Relaxed point defects in Li2GeSe3 (P21/c)

Each is one defect in a periodic cell, named by the atoms that it adds and removes. Nearby atoms may have rearranged, and its site needn't be the most stable one. Unless it was free, the lattice is the bulk crystal's, which may come from another functional.

Se in place of one Li atom (Ge12Li23Se37, charge +1), relaxed in r2SCAN+rVV10:
72
Lattice="-1.3519 0 -10.9169 10.0007 0 -5.7606 0 -13.8537 0" pbc="T T T"
Li 6.902 -2.449 -14.458
Se 5.913 -12.759 -14.143
Li 8.682 -6.2 -14.102
Se 6.355 -5.03 -14.144
Se 8.246 -8.738 -13.932
Li 5.957 -7.598 -13.637
Se 8.701 -0.81 -13.448
Ge 3.318 -2.444 -13.039
Se 6.948 -11.327 -12.586
Se 2.742 -4.695 -12.496
Se 3.24 -11.365 -12.241
Ge 2.593 -9.064 -11.786
Li 5.284 -4.794 -11.709
Se 4.453 -7.72 -11.609
Li 7.204 -0.913 -11.462
Se 4.94 -2.039 -11.406
Li 3.292 -0.001 -11.2
Li 0.044 -0.639 -11.139
Se -0.332 -11.902 -10.731
Se 7.348 -6.09 -10.651
Li 5.641 -9.733 -10.553
Li -0.757 -9.183 -10.61
Se 6.422 -12.539 -10.468
Se 0.048 -6.024 -10.432
Ge 9.031 -4.532 -10.382
Ge 1.836 -4.611 -10.22
Se 8.302 -9.396 -10.112
Se 8.583 -2.233 -9.817
Se 1.439 -2.287 -9.65
Se 1.713 -9.137 -9.539
Ge 8.295 -11.631 -9.213
Ge 1.239 -11.468 -9.057
Li 4.025 -2.485 -9
Se 2.974 -12.967 -8.862
Li 5.793 -6.44 -8.658
Se 3.531 -5.054 -8.655
Se 5.07 -8.919 -8.039
Se 5.732 -0.883 -7.924
Li 2.897 -7.444 -7.802
Li 4.675 -11.504 -7.621
Ge 7.535 -2.281 -7.615
Ge 0.444 -2.279 -7.422
Se 7.096 -4.599 -7.111
Se 7.277 -11.601 -6.997
Se 0.016 -4.572 -6.852
Se 0.492 -11.448 -6.785
Ge 6.847 -9.254 -6.546
Se 8.613 -7.799 -6.471
Ge -0.327 -9.247 -6.409
Li 9.645 -4.484 -6.358
Li 2.614 -4.411 -6.271
Se 9.1 -1.791 -5.94
Li 4.296 -0.591 -5.898
Se 1.306 -7.734 -5.79
Se 2.09 -1.859 -5.794
Li 8.807 -13.067 -5.379
Li 1.459 -13.295 -5.286
Se 3.764 -11.966 -5.189
Se 4.31 -5.972 -5.151
Li 3.222 -9.308 -4.937
Ge 6.123 -4.575 -4.887
Se 5.88 -9.123 -4.281
Se 5.643 -2.254 -4.323
Ge 5.345 -11.343 -3.596
Li 1.156 -2.354 -3.379
Se 0.153 -12.935 -3.196
Li 2.786 -6.321 -3.153
Li -0.3 -7.454 -3.067
Se 0.642 -4.947 -2.985
Se 2.275 -8.772 -2.481
Li 2.021 -11.416 -2.194
Se 2.996 -0.838 -2.211

Se in place of one Li atom (Ge12Li23Se37, charge -1), loosely relaxed in r2SCAN+rVV10:
72
Lattice="-1.3519 0 -10.9169 10.0007 0 -5.7606 0 -13.8537 0" pbc="T T T"
Li 8.678 -9.699 -15.845
Li 6.83 -2.379 -14.443
Li 8.783 -6.213 -14.15
Se 6.451 -5.009 -14.2
Se 7.134 -12.124 -13.884
Se 8.093 -8.547 -13.609
Li 5.791 -7.486 -13.492
Se 8.833 -0.902 -13.53
Ge 3.346 -2.329 -13.016
Se 3.02 -4.639 -12.39
Se 3.133 -11.501 -12.321
Li 7.148 -13.807 -11.856
Ge 2.536 -9.23 -11.779
Li 5.593 -4.428 -11.817
Se 5.133 -1.834 -11.551
Se 4.281 -7.75 -11.47
Li 0.163 -0.745 -11.023
Se -0.287 -12.055 -10.924
Li 4.274 -13.4 -10.736
Se 7.21 -6.021 -10.645
Li 6.19 -9.215 -10.477
Se 0.185 -6.021 -10.468
Se 6.286 -11.809 -10.432
Ge 9.003 -4.597 -10.358
Ge 1.975 -4.612 -10.181
Se 8.45 -2.291 -9.898
Se 8.728 -9.247 -9.771
Se 1.452 -9.222 -9.604
Se 1.628 -2.317 -9.59
Ge 1.092 -11.558 -9.102
Ge 8.179 -11.513 -9.118
Li 4.226 -2.545 -9.107
Se 2.844 -13.005 -8.718
Li 5.79 -6.338 -8.6
Se 3.565 -5.083 -8.523
Li 4.918 -11.522 -8.076
Li 2.872 -7.595 -8.1
Se 5.2 -8.802 -8.044
Se 5.714 -0.914 -7.851
Ge 7.537 -2.307 -7.629
Ge 0.528 -2.408 -7.374
Se 7.083 -4.634 -7.076
Se -0.079 -11.576 -6.942
Se 7.346 -11.544 -6.831
Se 0.104 -4.718 -6.78
Ge 6.819 -9.239 -6.417
Ge -0.369 -9.26 -6.286
Li 9.621 -4.524 -6.282
Se 8.632 -7.848 -6.149
Li 2.654 -4.471 -6.132
Se 1.448 -7.859 -6.015
Se 9.128 -1.859 -5.958
Li 4.193 -0.46 -5.868
Se 2.083 -1.913 -5.686
Li 1.206 -13.289 -5.463
Li 8.856 -13.125 -5.273
Se 3.379 -11.8 -5.319
Li 3.299 -9.188 -4.975
Se 4.334 -6.076 -5.033
Ge 6.104 -4.624 -4.856
Se 5.582 -2.341 -4.365
Se 5.825 -9.209 -4.197
Se 6.535 -13.207 -3.823
Ge 5.051 -11.419 -3.739
Se -0.071 -13.004 -3.282
Li 1.015 -2.346 -3.34
Li 2.909 -6.261 -2.927
Se 0.586 -5.026 -2.922
Se 2.337 -8.799 -2.562
Li 0.053 -7.586 -2.466
Li 1.942 -11.505 -2.44
Se 2.889 -0.915 -2.225

Se in place of one Li atom (Ge12Li23Se37, charge +2, atomic moments summing to 0.6 μB), relaxed in r2SCAN+rVV10:
72
Lattice="-1.3519 0 -10.9169 10.0007 0 -5.7606 0 -13.8537 0" pbc="T T T"
Li 6.891 -2.481 -14.509
Se 6.37 -5.035 -14.188
Li 8.698 -6.233 -14.118
Se 5.912 -12.779 -14.036
Se 8.162 -8.769 -13.924
Li 5.944 -7.537 -13.528
Se 8.705 -0.843 -13.503
Ge 3.334 -2.437 -13.062
Se 2.786 -4.687 -12.511
Se 6.902 -11.381 -12.393
Se 3.299 -11.309 -12.171
Ge 2.557 -9.02 -11.767
Li 5.334 -4.741 -11.743
Se 4.404 -7.664 -11.527
Li 7.234 -1.023 -11.528
Se 4.934 -2.006 -11.417
Li 0.023 -0.722 -11.23
Li 3.187 -0.05 -11.177
Se -0.254 -11.971 -10.854
Se 7.374 -6.103 -10.678
Li -0.848 -9.261 -10.646
Li 5.534 -9.681 -10.466
Se 6.449 -12.712 -10.375
Se 0.091 -6.011 -10.439
Ge 9.057 -4.543 -10.398
Ge 1.882 -4.598 -10.237
Se 8.206 -9.463 -10.12
Se 8.612 -2.241 -9.833
Se 1.462 -2.267 -9.686
Se 1.596 -9.083 -9.533
Ge 8.27 -11.654 -9.127
Ge 1.219 -11.427 -9.135
Li 4.049 -2.465 -8.994
Se 3.064 -12.803 -8.839
Li 5.754 -6.433 -8.723
Se 3.549 -5.015 -8.64
Se 5.05 -8.902 -7.987
Se 5.755 -0.84 -7.925
Li 2.868 -7.4 -7.797
Ge 7.548 -2.271 -7.636
Li 4.725 -11.433 -7.469
Ge 0.475 -2.294 -7.465
Se 7.067 -4.581 -7.156
Se 0.22 -11.593 -6.933
Se 7.318 -11.566 -6.891
Se 0.05 -4.583 -6.868
Ge 6.856 -9.2 -6.511
Se 8.64 -7.778 -6.528
Ge -0.399 -9.312 -6.429
Li 9.624 -4.532 -6.377
Li 2.64 -4.373 -6.254
Se 9.094 -1.796 -5.949
Se 1.269 -7.855 -5.792
Se 2.102 -1.809 -5.841
Li 4.344 -0.574 -5.845
Li 1.445 -13.24 -5.323
Li 8.871 -13.087 -5.25
Se 4.299 -5.987 -5.161
Se 3.803 -11.944 -5.071
Li 3.295 -9.263 -4.925
Ge 6.119 -4.591 -4.921
Se 5.655 -2.267 -4.339
Se 5.901 -9.051 -4.231
Ge 5.41 -11.269 -3.525
Li 1.195 -2.38 -3.422
Se 0.135 -12.945 -3.205
Li -0.35 -7.437 -3.173
Li 2.813 -6.312 -3.13
Se 0.66 -4.965 -2.998
Se 2.289 -8.777 -2.506
Li 2.119 -11.445 -2.339
Se 3 -0.834 -2.259

Se in place of one Ge atom (Ge11Li24Se37, charge +2), loosely relaxed in r2SCAN+rVV10:
72
Lattice="-1.3519 0 -10.9169 10.0007 0 -5.7606 0 -13.8537 0" pbc="T T T"
Li 6.847 -2.396 -14.595
Se 6.528 -5 -14.372
Se 5.709 -12.983 -14.247
Li 8.728 -6.454 -14.01
Se 8.016 -8.931 -13.655
Li 5.854 -7.456 -13.682
Se 8.706 -0.913 -13.573
Li 7.386 -11.407 -13.168
Ge 3.286 -2.331 -12.972
Se 2.89 -4.686 -12.519
Se 3.11 -11.301 -12.232
Ge 2.594 -8.928 -11.962
Li 5.535 -4.543 -11.912
Se 4.498 -7.701 -11.58
Li 7.16 -0.69 -11.573
Se 4.925 -1.954 -11.348
Li 0.051 -0.726 -11.202
Li 4.348 -13.297 -10.809
Se 6.718 -12.113 -10.758
Se -0.286 -11.999 -10.723
Se 7.252 -6.046 -10.702
Li 6.043 -9.499 -10.491
Se 0.329 -6.397 -10.477
Li -1.242 -9.531 -10.344
Ge 8.954 -4.552 -10.334
Ge 2.099 -4.733 -10.239
Se 1.28 -8.471 -9.869
Se 8.469 -2.211 -9.898
Se 8.622 -9.238 -9.785
Se 1.245 -2.566 -9.728
Ge 8.288 -11.531 -9.111
Li 3.908 -2.434 -8.98
Se 1.177 -11.511 -8.886
Se 2.796 -13.15 -8.683
Li 5.762 -6.511 -8.732
Se 3.606 -5.09 -8.539
Se 5.077 -8.969 -8.068
Li 2.925 -7.533 -7.994
Se 5.576 -0.805 -7.85
Ge 7.404 -2.214 -7.702
Li 4.733 -11.659 -7.564
Ge 0.414 -2.404 -7.416
Se 6.86 -4.522 -7.226
Se 7.295 -11.555 -6.896
Se 0.021 -4.678 -6.774
Se -0.069 -11.772 -6.735
Ge 6.778 -9.246 -6.465
Li 9.247 -4.51 -6.36
Se 8.561 -7.79 -6.328
Ge -0.374 -9.383 -6.239
Li 2.605 -4.451 -6.165
Se 1.366 -7.896 -6.056
Se 9.038 -1.836 -6.065
Se 2.034 -1.893 -5.8
Li 4.296 -0.567 -5.674
Li 8.644 -13.208 -5.345
Li 1.458 -13.316 -5.078
Se 3.658 -11.884 -5.138
Li 3.384 -9.22 -5.098
Se 4.335 -6.057 -5.113
Ge 6.082 -4.571 -4.929
Se 5.634 -2.297 -4.269
Se 5.876 -9.162 -4.221
Ge 5.373 -11.431 -3.585
Li 1.042 -2.342 -3.349
Li 2.778 -6.159 -3.167
Se 0.135 -12.865 -2.937
Se 0.54 -4.945 -2.884
Se 2.381 -8.655 -2.745
Li 0.015 -7.532 -2.645
Li 2.122 -11.293 -2.495
Se 2.901 -0.848 -2.298

Se in place of one Ge atom (Ge11Li24Se37, charge +1, atomic moments summing to 0.7 μB), loosely relaxed in r2SCAN+rVV10:
72
Lattice="-1.3519 0 -10.9169 10.0007 0 -5.7606 0 -13.8537 0" pbc="T T T"
Li 6.833 -2.383 -14.548
Se 5.802 -12.953 -14.317
Se 6.502 -5.028 -14.319
Li 8.77 -6.471 -14.02
Se 8.04 -8.948 -13.637
Li 5.888 -7.51 -13.609
Se 8.671 -0.862 -13.539
Li 7.492 -11.476 -13.045
Ge 3.294 -2.357 -13.002
Se 2.851 -4.672 -12.466
Se 3.14 -11.37 -12.299
Ge 2.576 -9.025 -11.929
Li 5.49 -4.573 -11.9
Se 4.439 -7.72 -11.547
Li 7.161 -0.599 -11.513
Se 4.96 -1.971 -11.397
Li 0.078 -0.757 -11.184
Se -0.295 -12.024 -11.02
Li 4.3 -13.347 -10.908
Se 6.57 -12.031 -10.695
Se 7.254 -6.042 -10.703
Li -1.244 -9.577 -10.355
Li 5.98 -9.463 -10.436
Se 0.308 -6.344 -10.403
Ge 8.977 -4.556 -10.364
Ge 1.992 -4.701 -10.192
Se 8.459 -2.234 -9.879
Se 8.548 -9.179 -9.755
Se 1.284 -8.806 -9.844
Se 1.377 -2.426 -9.668
Se 1.12 -11.476 -9.104
Ge 8.218 -11.475 -9.115
Li 4.001 -2.458 -9.009
Se 2.793 -13.064 -8.851
Li 5.703 -6.464 -8.751
Se 3.57 -5.06 -8.537
Se 5.048 -8.898 -8.014
Li 2.799 -7.523 -8.044
Se 5.639 -0.849 -7.851
Ge 7.444 -2.276 -7.662
Li 4.702 -11.595 -7.65
Ge 0.412 -2.324 -7.408
Se 6.925 -4.586 -7.187
Se 7.247 -11.535 -6.892
Se 0.013 -4.62 -6.817
Se -0.018 -11.682 -6.514
Ge 6.787 -9.211 -6.458
Se 8.601 -7.797 -6.28
Li 9.36 -4.646 -6.311
Ge -0.372 -9.354 -6.177
Li 2.592 -4.422 -6.166
Se 1.348 -7.825 -5.995
Se 9.085 -1.904 -6.034
Se 2.011 -1.837 -5.764
Li 4.3 -0.578 -5.723
Li 8.689 -13.213 -5.441
Se 3.711 -11.892 -5.182
Li 1.472 -13.242 -5.095
Li 3.39 -9.203 -5.125
Se 4.31 -6.042 -5.107
Ge 6.09 -4.6 -4.906
Se 5.633 -2.31 -4.304
Se 5.888 -9.15 -4.221
Ge 5.428 -11.436 -3.626
Li 1.027 -2.34 -3.341
Li 2.795 -6.195 -3.134
Se 0.056 -12.849 -2.982
Se 0.559 -4.961 -2.916
Se 2.392 -8.694 -2.738
Li 0.04 -7.559 -2.607
Li 2.126 -11.329 -2.542
Se 2.908 -0.865 -2.292

Li in place of one Se atom (Ge12Li25Se35, charge +1), relaxed in r2SCAN+rVV10:
72
Lattice="-1.3519 0 -10.9169 10.0007 0 -5.7606 0 -13.8537 0" pbc="T T T"
Se 5.556 -13.025 -14.472
Li 6.589 -2.441 -14.403
Se 6.348 -5.117 -14.223
Li 8.729 -6.407 -13.906
Se 8.077 -8.956 -13.604
Li 5.875 -7.623 -13.631
Li 7.778 -11.672 -13.443
Se 8.42 -0.88 -13.448
Ge 3.216 -2.437 -13.024
Se 2.917 -11.529 -12.461
Se 2.762 -4.7 -12.403
Li 4.685 -13.35 -12.024
Li 5.379 -4.677 -11.896
Ge 2.62 -9.227 -11.737
Se 4.421 -7.799 -11.59
Se 5.019 -1.995 -11.578
Li -0.136 -0.552 -11.34
Li 7.308 -0.513 -11.228
Se 6.584 -11.906 -10.895
Se 7.259 -6.056 -10.754
Li 6.318 -9.222 -10.57
Se -0.555 -11.963 -10.536
Ge 8.971 -4.561 -10.382
Se -0.013 -5.942 -10.319
Li -0.806 -9.343 -10.166
Ge 1.792 -4.539 -10.171
Se 8.838 -9.298 -9.755
Se 8.418 -2.28 -9.801
Se 1.315 -2.168 -9.67
Se 1.802 -9.444 -9.485
Ge 8.212 -11.545 -9.241
Li 4.458 -2.763 -9.215
Ge 1.364 -11.899 -9.077
Li 5.694 -6.25 -8.813
Se 3.442 -4.991 -8.58
Se 5.305 -8.653 -8.142
Li 2.866 -0.51 -8.143
Li 2.931 -7.544 -8.001
Se 5.604 -0.855 -7.89
Li 4.666 -11.063 -7.723
Ge 7.398 -2.329 -7.582
Ge 0.255 -2.223 -7.44
Se 6.978 -4.663 -7.135
Se 7.164 -11.516 -7.038
Se 0.268 -11.641 -6.793
Se 0.031 -4.53 -6.82
Ge 6.868 -9.174 -6.479
Ge -0.253 -9.376 -6.258
Li 9.535 -4.504 -6.312
Li 2.623 -4.269 -6.191
Se 8.685 -7.832 -6.134
Se 1.372 -7.75 -6.018
Se 1.987 -1.596 -5.97
Se 8.951 -1.859 -5.913
Li 8.544 -13.159 -5.563
Li 4.827 -0.241 -5.488
Se 3.615 -11.777 -5.424
Li 1.449 -13.094 -5.066
Se 4.176 -6.088 -5.139
Ge 6.025 -4.748 -4.888
Li 3.22 -9.072 -4.809
Se 5.402 -2.482 -4.369
Se 5.813 -9.139 -4.257
Ge 5.25 -11.404 -3.76
Li 1.047 -2.239 -3.496
Se -0.063 -13.039 -3.099
Li 2.769 -6.283 -3.072
Se 0.583 -4.916 -2.962
Se 2.279 -8.726 -2.382
Li 0.019 -7.443 -2.45
Se 2.92 -0.837 -2.337
Li 1.581 -11.284 -2.009

Li in place of one Se atom (Ge12Li25Se35, charge -1), loosely relaxed in r2SCAN+rVV10:
72
Lattice="-1.3519 0 -10.9169 10.0007 0 -5.7606 0 -13.8537 0" pbc="T T T"
Se 5.79 -12.947 -14.392
Li 6.598 -2.001 -14.378
Li 8.618 -6.284 -14.076
Se 6.347 -4.899 -14.071
Li 5.89 -7.552 -13.877
Li 6.995 -10.863 -13.506
Se 8.235 -8.722 -13.418
Se 8.732 -0.729 -13.21
Ge 3.229 -2.361 -13.08
Se 2.648 -4.65 -12.585
Se 2.975 -11.631 -12.435
Ge 2.621 -9.288 -11.789
Se 4.425 -7.846 -11.761
Li 5.174 -4.632 -11.733
Se 4.888 -1.912 -11.494
Se 6.909 -11.87 -11.07
Li 0.01 -0.483 -11.08
Li 4.518 -13.14 -11.023
Li 7.244 -0.666 -11.023
Se -0.535 -11.915 -10.611
Li 6.493 -8.862 -10.647
Se 7.07 -5.921 -10.584
Se -0.021 -6.073 -10.435
Ge 8.955 -4.638 -10.361
Ge 1.765 -4.625 -10.305
Li -0.86 -9.318 -10.028
Se 8.782 -2.301 -9.757
Se 1.25 -2.331 -9.677
Se 1.77 -9.382 -9.559
Se 8.808 -9.003 -9.592
Ge 8.305 -11.273 -9.25
Li 3.85 -2.296 -9.114
Se 3.026 -13.057 -8.999
Ge 1.011 -11.68 -8.675
Se 3.461 -5.029 -8.745
Li 5.759 -6.239 -8.432
Se 5.259 -8.758 -8.189
Se 5.884 -0.896 -8.19
Li 2.912 -7.592 -8.098
Li 4.536 -11.267 -7.94
Ge 7.617 -2.293 -7.601
Ge 0.419 -2.322 -7.382
Se 7.156 -11.606 -7.134
Se 7.172 -4.584 -7.035
Se -0.073 -4.627 -6.847
Li 3.882 -0.253 -6.824
Ge 6.798 -9.291 -6.503
Li 9.708 -4.405 -6.35
Li 2.529 -4.752 -6.349
Li -0.426 -12.416 -6.124
Ge -0.05 -9.585 -6.076
Se 1.601 -7.792 -5.978
Se 8.512 -7.848 -5.943
Se 2.262 -2.058 -5.948
Se 9.107 -1.78 -5.874
Li 8.597 -13.079 -5.545
Se 3.651 -11.981 -5.431
Se 4.455 -6.071 -5.243
Li 3.175 -9.409 -4.872
Ge 6.12 -4.526 -4.83
Li 2.199 -13.775 -4.475
Se 5.446 -2.246 -4.422
Se 5.765 -9.328 -4.279
Ge 5.267 -11.621 -3.75
Li 2.523 -6.697 -3.73
Se 0.043 -12.826 -3.468
Li 1.342 -2.732 -3.508
Se 0.596 -5.173 -3.014
Se 2.27 -8.901 -2.459
Se 2.716 -0.97 -2.262
Li 1.697 -11.416 -2.01
Li 0.138 -7.552 -2.047

Li in place of one Se atom (Ge12Li25Se35, charge -3), relaxed in r2SCAN+rVV10:
72
Lattice="-1.3519 0 -10.9169 10.0007 0 -5.7606 0 -13.8537 0" pbc="T T T"
Li 6.823 -2.054 -14.598
Se 6.068 -13.113 -14.201
Se 6.362 -5.079 -14.105
Li 8.688 -6.511 -14.046
Li 5.946 -7.702 -13.625
Se 8.467 -0.46 -13.48
Se 8.227 -8.995 -13.443
Li 7.496 -11.424 -13.042
Ge 3.249 -2.328 -12.994
Se 2.719 -4.648 -12.526
Se 3.045 -11.551 -12.39
Ge 2.627 -9.3 -11.714
Li 5.258 -4.635 -11.748
Se 4.412 -7.827 -11.577
Li 6.962 -0.458 -11.507
Se 4.811 -1.939 -11.295
Li 0.171 -0.482 -11.241
Se -0.496 -11.919 -10.871
Li 4.137 -13.265 -10.804
Se 6.517 -11.873 -10.649
Li 6.29 -9.191 -10.462
Se 7.035 -6.013 -10.524
Se 0.004 -6.089 -10.432
Ge 8.876 -4.633 -10.397
Ge 1.732 -4.568 -10.282
Li -0.989 -9.407 -10.123
Se 8.405 -2.276 -9.911
Se 8.749 -9.127 -9.668
Se 1.126 -2.353 -9.72
Se 1.657 -9.346 -9.528
Ge 8.346 -11.427 -9.203
Li 3.559 -2.132 -8.873
Se 2.713 -13.128 -8.764
Ge 0.71 -11.694 -8.764
Se 3.402 -4.939 -8.669
Li 5.643 -6.275 -8.435
Li 2.639 -7.346 -8.266
Se 5.212 -8.832 -8.055
Li 4.992 -12.135 -7.85
Se 5.591 -0.96 -7.814
Ge 7.471 -2.296 -7.65
Li 3 -9.975 -7.348
Ge 0.248 -2.258 -7.31
Se 7.391 -11.621 -6.96
Se 7.067 -4.606 -7.03
Se -0.143 -4.759 -6.802
Ge 6.822 -9.316 -6.402
Li 9.617 -4.514 -6.358
Li 2.431 -4.553 -6.261
Ge -0.02 -9.829 -6.089
Se 8.569 -7.833 -6.078
Se 9.19 -1.859 -6.113
Li 1.38 -13.221 -6.03
Se 1.719 -8.069 -6.048
Se 2.143 -2.004 -5.789
Li 4.197 -0.563 -5.687
Se 3.563 -11.846 -5.57
Li 8.798 -13.211 -5.323
Se 4.278 -6.03 -5.202
Ge 6.068 -4.62 -4.792
Li 3.379 -9.268 -4.604
Se 5.66 -2.289 -4.273
Se 5.905 -9.321 -4.187
Ge 5.364 -11.735 -3.801
Se 0.154 -12.858 -3.62
Li 1.005 -2.259 -3.492
Li 2.748 -6.352 -3.238
Se 0.527 -5.023 -3.011
Se 2.307 -8.779 -2.387
Se 2.881 -0.832 -2.391
Li 1.878 -11.445 -2.256
Li 0.034 -7.563 -2.306

Li in place of one Se atom (Ge12Li25Se35, charge -2, atomic moments summing to 0.6 μB), relaxed in r2SCAN+rVV10:
72
Lattice="-1.3519 0 -10.9169 10.0007 0 -5.7606 0 -13.8537 0" pbc="T T T"
Li 6.881 -2.122 -14.487
Se 5.768 -12.976 -14.323
Se 6.414 -5.051 -14.077
Li 8.722 -6.565 -13.999
Li 5.984 -7.686 -13.595
Se 8.18 -9.055 -13.507
Se 8.672 -0.429 -13.394
Li 7.415 -11.457 -13.078
Ge 3.273 -2.307 -12.976
Se 2.786 -4.617 -12.45
Se 2.988 -11.575 -12.419
Ge 2.581 -9.264 -11.802
Li 5.333 -4.557 -11.712
Se 4.384 -7.828 -11.624
Li 0.06 -0.535 -11.404
Li 7.168 -0.484 -11.36
Se 4.878 -1.858 -11.326
Se -0.473 -11.979 -10.88
Li 4.202 -13.213 -10.746
Se 6.53 -11.898 -10.657
Li 6.255 -9.188 -10.462
Se 6.987 -6.035 -10.461
Se 0.053 -5.998 -10.37
Ge 8.878 -4.724 -10.342
Li -1.041 -9.457 -10.178
Ge 1.766 -4.465 -10.237
Se 8.432 -2.348 -9.847
Se 1.266 -2.179 -9.796
Se 8.728 -9.127 -9.723
Se 1.609 -9.316 -9.642
Ge 8.347 -11.403 -9.211
Li 3.687 -2.149 -8.922
Ge 0.697 -11.626 -8.784
Se 2.799 -12.916 -8.65
Se 3.398 -4.88 -8.6
Li 2.516 -7.307 -8.352
Li 5.597 -6.277 -8.374
Se 5.183 -8.831 -8.07
Li 5.146 -12.211 -7.833
Se 5.614 -0.969 -7.78
Ge 7.48 -2.327 -7.602
Li 3.008 -10.15 -7.499
Ge 0.193 -2.337 -7.479
Se 7.443 -11.574 -6.952
Se 7.075 -4.632 -6.998
Se -0.108 -4.897 -6.707
Ge 6.825 -9.287 -6.463
Li 9.616 -4.512 -6.308
Ge -0.096 -9.928 -6.155
Se 1.67 -8.232 -6.193
Li 2.432 -4.487 -6.198
Se 8.552 -7.801 -6.085
Li 1.165 -13.219 -6.028
Se 9.172 -1.855 -6.039
Se 1.939 -1.922 -5.869
Li 4.163 -0.693 -5.665
Se 3.772 -11.975 -5.449
Li 8.757 -13.198 -5.303
Se 4.281 -6.007 -5.129
Ge 6.1 -4.625 -4.756
Li 3.38 -9.195 -4.727
Se 5.886 -9.261 -4.213
Se 5.686 -2.302 -4.248
Ge 5.329 -11.552 -3.722
Se 0.115 -12.883 -3.603
Li 1.015 -2.37 -3.506
Li 2.795 -6.308 -3.111
Se 0.526 -5.062 -2.939
Se 2.287 -8.791 -2.504
Se 2.877 -0.874 -2.481
Li 1.807 -11.44 -2.282
Li 0.007 -7.585 -2.344

Li in place of one Ge atom (Ge11Li25Se36, charge -3), loosely relaxed in r2SCAN+rVV10:
72
Lattice="-1.3519 0 -10.9169 10.0007 0 -5.7606 0 -13.8537 0" pbc="T T T"
Se 5.832 -13.006 -14.483
Li 6.67 -2.228 -14.521
Se 6.336 -4.99 -14.138
Li 8.664 -6.349 -14.048
Li 8.219 -11.751 -13.864
Li 5.932 -7.678 -13.871
Se 8.215 -8.839 -13.584
Se 8.544 -0.916 -13.328
Ge 3.241 -2.319 -13.029
Se 2.694 -4.625 -12.465
Se 3.079 -11.534 -12.345
Se 4.545 -7.807 -11.767
Li 5.256 -4.679 -11.767
Ge 2.684 -9.192 -11.699
Se 4.943 -1.967 -11.466
Li 7.209 -0.603 -11.22
Se 6.737 -11.927 -11.07
Li 0.042 -0.384 -11.023
Li 4.477 -13.132 -10.778
Se 7.183 -6.05 -10.685
Se -0.717 -11.928 -10.515
Li 6.231 -9.288 -10.531
Se -0.006 -6.058 -10.404
Ge 8.974 -4.646 -10.392
Ge 1.753 -4.584 -10.203
Li -0.695 -9.433 -10.143
Se 8.569 -2.356 -9.825
Se 8.749 -9.237 -9.701
Se 1.276 -2.284 -9.651
Se 1.859 -9.266 -9.541
Ge 8.183 -11.542 -9.279
Li 1.261 -11.686 -9.09
Li 3.785 -1.838 -9.146
Se 3.125 -13.249 -8.762
Li 5.688 -6.251 -8.674
Se 3.45 -4.982 -8.646
Se 5.207 -8.681 -8.116
Li 2.828 -7.485 -8.046
Se 5.878 -0.921 -7.973
Li 4.235 -11.206 -7.794
Ge 7.583 -2.395 -7.572
Ge 0.357 -2.309 -7.386
Se 6.956 -11.597 -7.159
Se 7.06 -4.708 -7.054
Se 0.001 -4.649 -6.84
Se 0.416 -11.538 -6.683
Ge 6.787 -9.293 -6.491
Li 3.903 -0.239 -6.543
Li 9.579 -4.577 -6.325
Li 2.577 -4.46 -6.26
Ge -0.201 -9.382 -6.168
Se 8.617 -7.94 -6.08
Se 1.488 -7.779 -5.9
Se 9.213 -1.985 -5.946
Li 8.551 -13.122 -5.813
Se 2.023 -1.873 -5.79
Se 3.638 -11.926 -5.212
Li 1.374 -13.202 -5.054
Se 4.278 -6.027 -5.12
Li 3.168 -9.381 -4.799
Ge 6.049 -4.577 -4.838
Se 5.464 -2.282 -4.398
Se 5.765 -9.267 -4.275
Ge 5.375 -11.602 -3.668
Li 1.099 -2.456 -3.376
Li 2.777 -6.402 -3.156
Se -0.112 -13.039 -3.083
Se 0.564 -5.094 -2.966
Se 2.345 -8.818 -2.41
Li 0.07 -7.618 -2.329
Se 2.794 -0.889 -2.243
Li 1.637 -11.429 -1.842

Li in place of one Ge atom (Ge11Li25Se36, charge -2, atomic moments summing to 0.6 μB), loosely relaxed in r2SCAN+rVV10:
72
Lattice="-1.3519 0 -10.9169 10.0007 0 -5.7606 0 -13.8537 0" pbc="T T T"
Li 6.676 -2.353 -14.458
Se 5.809 -12.991 -14.445
Se 6.321 -5.054 -14.147
Li 8.725 -6.411 -13.926
Li 5.939 -7.664 -13.775
Se 8.16 -8.97 -13.628
Li 7.903 -11.745 -13.36
Se 8.542 -0.904 -13.385
Ge 3.263 -2.34 -13.048
Se 2.685 -4.63 -12.469
Se 3.159 -11.474 -12.33
Li 5.235 -4.731 -11.756
Ge 2.671 -9.149 -11.695
Se 4.538 -7.775 -11.687
Se 4.961 -2.002 -11.475
Li 7.205 -0.708 -11.259
Li 0.038 -0.536 -11.092
Se 6.756 -12.036 -10.95
Se -0.724 -11.966 -10.92
Li 4.459 -13.223 -10.804
Se 7.26 -6.017 -10.719
Li 6.165 -9.36 -10.508
Se -0.014 -6.064 -10.354
Ge 9.028 -4.585 -10.389
Li -0.762 -9.386 -10.258
Ge 1.754 -4.597 -10.199
Se 8.621 -2.298 -9.785
Se 8.699 -9.23 -9.74
Se 1.313 -2.288 -9.654
Se 1.766 -9.306 -9.567
Ge 8.167 -11.489 -9.171
Li 1.224 -11.749 -9.138
Li 3.819 -1.841 -9.141
Se 3.108 -13.239 -8.791
Li 5.7 -6.27 -8.75
Se 3.469 -4.993 -8.665
Se 5.177 -8.671 -8.106
Li 2.762 -7.484 -8.09
Se 5.899 -0.914 -7.948
Li 4.163 -11.157 -7.845
Ge 7.585 -2.408 -7.554
Ge 0.382 -2.26 -7.395
Se 6.912 -11.582 -7.103
Se 7.057 -4.724 -7.084
Se 0.065 -4.595 -6.826
Se 0.316 -11.662 -6.692
Li 3.891 -0.166 -6.571
Ge 6.773 -9.255 -6.485
Li 9.558 -4.611 -6.289
Li 2.666 -4.341 -6.293
Ge -0.233 -9.466 -6.21
Se 8.631 -7.929 -6.157
Se 1.4 -7.815 -5.944
Se 9.189 -2.009 -5.902
Se 2.022 -1.788 -5.78
Li 8.436 -13.23 -5.734
Se 3.625 -11.841 -5.186
Se 4.242 -6.028 -5.151
Li 1.451 -13.192 -4.949
Ge 6.046 -4.623 -4.856
Li 3.237 -9.24 -4.848
Se 5.48 -2.325 -4.404
Se 5.798 -9.199 -4.253
Ge 5.391 -11.525 -3.665
Li 1.172 -2.487 -3.365
Li 2.793 -6.324 -3.154
Se -0.031 -12.903 -2.877
Se 0.577 -5.069 -2.941
Se 2.384 -8.751 -2.449
Li 0.059 -7.606 -2.428
Se 2.844 -0.869 -2.272
Li 1.98 -11.325 -2.118
